Relaxed structures: RuAl on Si(001)

The contact is strained to fit the semiconductor's face, in one or more orientations, and the learned potential PET-MAD chose the terminations. DFT then relaxed each cell, with the semiconductor's middle held.

A periodic cell with two interfaces (Al32Ru43Si80), relaxed in r2SCAN:
155
Lattice="3.8464 7.6929 0 -7.6929 3.8464 0 1.9971 0.1654 33.8724" pbc="T T T"
Si 0 1.923 0.68
Si -3.846 5.77 0.68
Si 0 5.77 0.68
Si -3.846 9.616 0.68
Si 0 9.616 0.68
Si -1.923 1.923 2.04
Si -5.77 5.77 2.04
Si -1.923 5.77 2.04
Si 1.923 5.77 2.04
Si -1.923 9.616 2.04
Si -5.77 3.846 3.4
Si -1.923 3.846 3.4
Si 1.923 3.846 3.4
Si -1.923 7.693 3.4
Si 1.923 7.693 3.4
Si -3.846 3.846 4.76
Si 0 3.846 4.76
Si -3.846 7.693 4.76
Si 0 7.693 4.76
Si 3.846 7.693 4.76
Si 0.063 1.923 6.111
Si -3.89 5.729 6.098
Si 0.087 9.678 6.067
Si -4.295 9.653 6.159
Si 0.122 5.757 6.256
Si -2 6.069 7.343
Si -1.846 2.376 7.367
Si -5.772 5.006 7.371
Ru -3.042 8.293 7.596
Si -1.611 10.224 7.564
Ru 1.778 5.643 7.966
Si 1.964 7.946 8.216
Si -4.956 7.227 8.352
Si -2.533 5.957 9.617
Si -1.671 3.143 9.673
Si 0.306 6.877 9.693
Si -3.549 9.062 9.732
Si -0.702 9.985 9.7
Si 1.068 4.175 9.792
Si -5.567 5.06 9.778
Si 3.392 8.017 9.897
Ru -1.637 7.947 10.739
Ru -4.525 6.983 10.799
Ru 1.218 8.892 10.81
Ru -3.566 4.142 10.863
Ru -0.73 5.075 10.95
Ru 2.221 6.021 10.925
Ru 0.261 2.262 10.972
Ru -2.563 10.853 11.026
Al -2.628 6.087 12.537
Al 0.275 7.034 12.54
Al -1.683 3.155 12.568
Al 1.274 4.152 12.584
Al -5.484 5.136 12.593
Al 3.135 7.988 12.598
Al -3.582 8.918 12.564
Al -0.638 9.888 12.552
Ru -3.571 4.151 13.938
Ru -0.696 5.102 13.928
Ru -4.525 7.029 13.949
Ru -1.644 7.993 13.897
Ru 1.233 8.944 13.944
Ru -2.604 10.869 13.949
Ru 0.269 2.23 13.955
Ru 2.196 6.073 13.957
Al -1.652 3.19 15.416
Al 1.225 4.151 15.418
Al -5.506 5.104 15.419
Al -2.596 6.079 15.404
Al 0.256 7.026 15.406
Al 3.17 7.997 15.425
Al -3.56 8.958 15.412
Al -0.694 9.916 15.408
Ru 0.27 2.229 16.9
Ru -3.576 4.154 16.872
Ru -0.69 5.112 16.887
Ru 2.193 6.072 16.881
Ru -4.538 7.036 16.871
Ru -1.65 7.998 16.874
Ru 1.231 8.956 16.872
Ru -2.614 10.881 16.898
Al -1.652 3.188 18.349
Al -2.614 6.082 18.344
Al -0.685 9.921 18.346
Al 1.239 4.15 18.358
Al -5.502 5.119 18.354
Al 0.275 7.042 18.351
Al 3.15 8.001 18.358
Al -3.581 8.952 18.353
Ru -3.579 4.159 19.812
Ru -0.679 5.116 19.824
Ru 2.197 6.076 19.841
Ru -4.54 7.032 19.841
Ru -1.653 8.006 19.822
Ru 1.24 8.963 19.843
Ru -2.624 10.881 19.822
Ru 0.27 2.226 19.86
Al -1.653 3.178 21.171
Al 1.264 4.123 21.203
Al -5.509 5.123 21.197
Al -2.63 6.09 21.161
Al 0.285 7.066 21.176
Al 3.139 8.008 21.211
Al -3.596 8.934 21.197
Al -0.669 9.93 21.172
Ru -3.596 4.164 22.792
Ru -0.646 5.133 22.782
Ru -2.647 10.853 22.802
Ru 2.176 6.058 22.916
Ru -1.639 8.073 22.853
Ru 0.291 2.18 23.03
Ru -4.575 7.016 22.984
Ru 1.248 8.966 22.97
Si -1.695 3.392 23.919
Si -2.417 6.121 23.882
Si -0.807 9.994 24.021
Si 1.18 4.24 24.101
Si -5.472 4.954 24.058
Si 0.228 7.047 24.05
Si 3.219 7.798 24.104
Si -3.579 8.961 24.101
Si 1.319 9.458 25.392
Si -0.115 2.291 25.454
Si -3.927 6.221 25.501
Ru -3.92 3.838 25.755
Si 0.261 4.466 26.426
Si 0.125 6.974 26.428
Si 3.815 7.866 26.468
Si -3.696 8.298 26.455
Si 0.037 9.928 27.428
Si -1.95 4.115 27.524
Si -5.638 4.013 27.563
Si -1.753 7.85 27.699
Si 2.093 4.074 27.809
Si 1.915 7.801 27.767
Si -1.849 2.089 29.113
Si 1.997 2.089 29.113
Si -1.849 5.935 29.113
Si 1.997 5.935 29.113
Si -1.849 9.781 29.113
Si 0.074 2.089 30.473
Si -3.773 5.935 30.473
Si 0.074 5.935 30.473
Si 3.92 5.935 30.473
Si 0.074 9.781 30.473
Si -3.773 4.012 31.832
Si 0.074 4.012 31.832
Si -3.773 7.858 31.832
Si 0.074 7.858 31.832
Si 3.92 7.858 31.832
Si -5.696 4.012 33.192
Si -1.849 4.012 33.192
Si 1.997 4.012 33.192
Si -1.849 7.858 33.192
Si 1.997 7.858 33.192

A periodic cell with two interfaces (Al38Ru44Si93), relaxed in r2SCAN:
175
Lattice="3.8464 7.6929 0 -7.6929 3.8464 0 1.2411 2.8498 39.3876" pbc="T T T"
Si 0 1.923 0.68
Si -3.846 5.77 0.68
Si 0 5.77 0.68
Si -3.846 9.616 0.68
Si 0 9.616 0.68
Si -1.923 1.923 2.04
Si -5.77 5.77 2.04
Si -1.923 5.77 2.04
Si 1.923 5.77 2.04
Si -1.923 9.616 2.04
Si -5.77 3.846 3.4
Si -1.923 3.846 3.4
Si -5.77 7.693 3.4
Si -1.923 7.693 3.4
Si 1.923 7.693 3.4
Si -3.846 3.846 4.76
Si 0 3.846 4.76
Si -3.846 7.693 4.76
Si 0 7.693 4.76
Si -3.846 11.539 4.76
Si -0.049 1.939 6.095
Si -0.018 5.791 6.064
Si -3.815 9.573 6.108
Si -3.887 5.752 6.175
Si -0.001 9.614 6.174
Si 1.906 5.846 7.375
Si -1.886 5.673 7.463
Si -5.894 5.774 7.52
Si -1.929 9.509 7.547
Si -1.908 1.874 7.557
Si 1.678 3.991 8.738
Si 2.594 7.657 8.802
Si -2.573 11.484 8.788
Si -1.692 3.797 8.907
Si -1.762 7.498 8.914
Si -3.91 7.843 9.69
Si 0.066 4.145 10.616
Ru -5.053 3.575 10.848
Si 1.565 7.147 10.906
Si -2.629 4.531 10.961
Si -4.829 6.1 10.969
Ru -0.797 6.441 11.039
Si -0.519 8.905 10.986
Si -3.229 9.682 11.009
Si -7.265 4.694 11.084
Ru 1.107 2.716 12.515
Ru 3.194 6.856 12.684
Ru -1.245 4.176 12.851
Ru -3.803 5.428 12.919
Al 0.95 5.468 12.908
Al -4.243 7.983 12.945
Ru 0.671 8.097 12.894
Ru -1.952 9.172 12.892
Al 0.339 10.58 12.973
Si 2.764 9.358 13.131
Al -2.147 11.753 13.145
Si -1.641 6.704 13.212
Ru 2.201 4.795 14.996
Al -5.177 6.069 15.033
Ru 4.118 8.645 15.004
Al -3.245 9.919 15.049
Al -0.015 3.519 15.077
Al -2.566 4.784 15.117
Ru -0.333 6.084 15.059
Ru -2.934 7.348 15.054
Al 1.895 7.351 15.081
Al -0.663 8.634 15.121
Ru 1.579 9.938 15.084
Ru -0.965 11.183 15.139
Ru 1.257 2.863 17.175
Ru -1.305 4.145 17.214
Ru -3.886 5.433 17.203
Al 0.938 5.421 17.21
Al -1.642 6.711 17.191
Ru 3.175 6.708 17.184
Al -4.207 7.995 17.198
Ru 0.614 7.984 17.212
Ru -1.964 9.276 17.205
Al 2.854 9.276 17.197
Al -2.281 11.84 17.211
Al 0.295 10.551 17.256
Al -0.029 3.501 19.33
Al -2.606 4.78 19.335
Ru 2.213 4.782 19.327
Al -5.167 6.065 19.33
Ru -0.365 6.071 19.333
Ru -2.913 7.345 19.332
Al 1.894 7.338 19.335
Al -0.676 8.634 19.339
Ru 4.128 8.63 19.321
Al -3.247 9.915 19.334
Ru 1.572 9.907 19.349
Ru -0.999 11.191 19.352
Al 0.919 5.415 21.446
Ru 1.242 2.857 21.456
Ru -1.323 4.137 21.468
Ru -3.886 5.424 21.47
Al -1.649 6.707 21.474
Ru 3.166 6.702 21.484
Al -4.2 7.984 21.454
Ru 0.611 7.974 21.473
Ru -1.97 9.278 21.474
Al 2.843 9.266 21.459
Al 0.289 10.545 21.479
Al -2.287 11.838 21.451
Al -0.682 8.628 23.541
Al -0.073 3.498 23.568
Al -2.606 4.781 23.564
Ru 2.21 4.793 23.556
Al -5.136 6.065 23.568
Ru -0.383 6.05 23.605
Ru -2.898 7.369 23.648
Ru 4.12 8.615 23.559
Ru -0.981 11.204 23.606
Al 1.869 7.339 23.654
Al -3.231 9.916 23.654
Ru 1.537 9.886 23.65
Al 0.882 5.39 25.631
Si -1.619 6.66 25.616
Si 0.254 10.591 25.613
Al -2.247 11.862 25.633
Ru 1.242 2.86 25.662
Al -4.233 8.06 25.658
Al 2.872 9.193 25.661
Ru -1.407 4.043 25.785
Ru -3.809 5.518 25.785
Ru 0.467 7.914 25.791
Ru -1.832 9.34 25.795
Ru 3.162 6.703 25.916
Si 0.164 3.549 27.589
Si -5.377 6 27.587
Si 1.611 6.877 27.675
Si -2.981 10.373 27.676
Si -3.068 6.49 27.914
Si 1.705 10.759 27.914
Si -2.674 8.52 29.077
Si 1.304 8.728 29.078
Si 1.143 5.009 29.154
Si -2.513 12.238 29.156
Si -2.609 4.777 29.399
Si -0.685 8.622 30.417
Si -4.582 8.595 30.481
Si 3.212 8.651 30.482
Si -0.656 4.879 30.652
Si -0.714 12.364 30.653
Si -4.568 6.683 31.891
Si 3.163 6.699 31.853
Si -0.681 6.792 31.939
Si -0.688 10.451 31.939
Si 3.199 10.562 31.892
Si 1.239 2.85 33.281
Si -2.629 6.715 33.258
Si 1.259 6.714 33.262
Si -2.626 10.526 33.263
Si 1.261 10.524 33.258
Si -2.605 4.773 34.628
Si 1.241 4.773 34.628
Si -2.605 8.619 34.628
Si 1.241 8.619 34.628
Si -2.605 12.466 34.628
Si -0.682 4.773 35.988
Si -4.529 8.619 35.988
Si -0.682 8.619 35.988
Si 3.164 8.619 35.988
Si -0.682 12.466 35.988
Si -4.529 6.696 37.348
Si -0.682 6.696 37.348
Si 3.164 6.696 37.348
Si -0.682 10.543 37.348
Si 3.164 10.543 37.348
Si 1.241 2.85 38.708
Si -2.605 6.696 38.708
Si 1.241 6.696 38.708
Si -2.605 10.543 38.708
Si 1.241 10.543 38.708

A periodic cell with two interfaces (Al36Ru49Si79), relaxed in r2SCAN:
164
Lattice="3.8464 7.6929 0 -7.6929 3.8464 0 -5.4576 -2.1643 34.9098" pbc="T T T"
Si -3.846 1.923 0.68
Si 0 1.923 0.68
Si -3.846 5.77 0.68
Si 0 5.77 0.68
Si -3.846 9.616 0.68
Si -1.923 1.923 2.04
Si -5.77 5.77 2.04
Si -1.923 5.77 2.04
Si 1.923 5.77 2.04
Si -1.923 9.616 2.04
Si -5.77 3.846 3.4
Si -1.923 3.846 3.4
Si -5.77 7.693 3.4
Si -1.923 7.693 3.4
Si 1.923 7.693 3.4
Si -7.693 3.846 4.76
Si -3.846 3.846 4.76
Si 0 3.846 4.76
Si -3.846 7.693 4.76
Si 0 7.693 4.76
Si -3.884 1.907 6.14
Si 0.164 1.966 6.113
Si -0.177 5.728 6.115
Si -3.855 5.769 6.111
Si -3.834 9.63 6.138
Si -2.184 4.86 7.448
Si -5.548 6.68 7.423
Si -5.785 1.915 7.605
Si -2.192 2.47 7.64
Si -5.542 9.068 7.624
Ru -0.093 5.601 8.443
Ru -7.64 5.956 8.445
Si -3.559 2.614 9.635
Si -6.679 4.116 9.645
Si -1.095 7.443 9.629
Si -4.209 8.958 9.635
Si -2.523 5.159 9.815
Si -5.264 6.403 9.813
Ru -5.805 1.937 9.89
Si -1.378 1.291 10.042
Si 1.299 6.449 10.044
Si -0.053 3.855 10.07
Ru -4.557 4.446 10.968
Ru -3.226 7.121 10.955
Ru -3.307 0.697 11.192
Ru -8.316 3.18 11.195
Ru -1.997 3.262 11.326
Ru -7.093 5.777 11.314
Ru -0.69 5.795 11.307
Ru -5.79 8.31 11.313
Al -3.958 2.582 12.802
Al -6.406 3.82 12.799
Al -2.662 5.191 12.801
Al -5.121 6.386 12.799
Al -1.379 7.751 12.788
Al -3.828 8.988 12.796
Al -1.339 1.286 12.866
Al -0.047 3.864 12.902
Al 1.246 6.44 12.861
Ru -3.277 0.667 14.359
Ru -5.815 1.935 14.409
Ru -8.359 3.209 14.355
Ru -1.993 3.231 14.387
Ru -4.53 4.492 14.367
Ru -7.081 5.773 14.37
Ru -0.704 5.803 14.372
Ru -3.255 7.083 14.363
Ru -5.794 8.342 14.381
Al -9.027 5.143 15.931
Al -7.742 7.713 15.936
Al -6.46 10.273 15.93
Al -3.889 2.576 15.968
Al -6.461 3.863 15.961
Al -2.608 5.151 15.954
Al -5.177 6.427 15.953
Al -1.327 7.703 15.963
Al -3.901 8.995 15.965
Ru -3.254 0.652 17.5
Ru -5.819 1.934 17.515
Ru -8.39 3.222 17.494
Ru -1.969 3.222 17.499
Ru -4.535 4.502 17.496
Ru -7.105 5.785 17.479
Ru -0.686 5.79 17.497
Ru -3.252 7.073 17.497
Ru -5.821 8.358 17.497
Al -3.892 2.582 19.05
Al -6.462 3.856 19.028
Al -9.033 5.141 19.029
Al -2.614 5.144 19.039
Al -5.176 6.432 19.019
Al -7.741 7.714 19.02
Al -5.174 0.013 19.061
Al -7.748 1.301 19.057
Al -10.308 2.583 19.06
Ru -3.242 0.672 20.626
Ru -5.816 1.954 20.62
Ru -8.377 3.245 20.627
Ru -1.947 3.221 20.63
Ru -4.548 4.519 20.625
Ru -7.104 5.791 20.582
Ru -0.694 5.756 20.619
Ru -3.271 7.052 20.607
Ru -5.841 8.325 20.633
Al -5.176 -0.01 22.09
Al -7.773 1.296 22.112
Al -10.308 2.56 22.133
Al -3.858 2.633 22.166
Al -6.459 3.914 22.169
Al -2.628 5.1 22.174
Al -8.983 5.192 22.194
Al -5.239 6.412 22.206
Al -7.735 7.653 22.232
Ru -5.804 1.91 23.64
Ru -3.259 0.653 23.671
Ru -3.262 7.043 23.695
Ru -8.355 3.272 23.76
Ru -0.726 5.756 23.778
Ru -4.596 4.532 23.88
Ru -5.848 8.354 23.856
Ru -1.926 3.216 24.016
Si -7.708 1.324 24.943
Ru -7.083 5.838 24.935
Si -5.155 -0.044 25.023
Si -3.945 2.527 25.046
Si -10.293 2.632 25.033
Si -6.403 3.621 25.196
Si -9.236 4.995 25.236
Si -2.697 5.174 25.171
Si -4.914 6.679 25.349
Si -7.693 8.076 25.493
Ru -5.879 1.719 26.487
Ru -3.33 0.457 26.578
Si -7.672 0.208 27.23
Si -7.326 5.304 27.311
Si -11.165 1.898 27.381
Si -3.359 5.067 27.503
Si -3.646 2.644 27.626
Si -7.325 2.941 27.868
Si -9.309 5.492 28.636
Si -9.243 1.645 28.718
Si -5.396 5.517 28.724
Si -5.427 1.689 28.84
Si -1.498 5.539 28.818
Si -5.458 -0.241 30.15
Si -9.304 3.605 30.15
Si -5.458 3.605 30.15
Si -9.304 7.452 30.15
Si -5.458 7.452 30.15
Si -7.381 -0.241 31.51
Si -11.227 3.605 31.51
Si -7.381 3.605 31.51
Si -3.534 3.605 31.51
Si -7.381 7.452 31.51
Si -11.227 1.682 32.87
Si -7.381 1.682 32.87
Si -3.534 1.682 32.87
Si -7.381 5.529 32.87
Si -3.534 5.529 32.87
Si -9.304 1.682 34.23
Si -5.458 1.682 34.23
Si -9.304 5.529 34.23
Si -5.458 5.529 34.23
Si -1.611 5.529 34.23
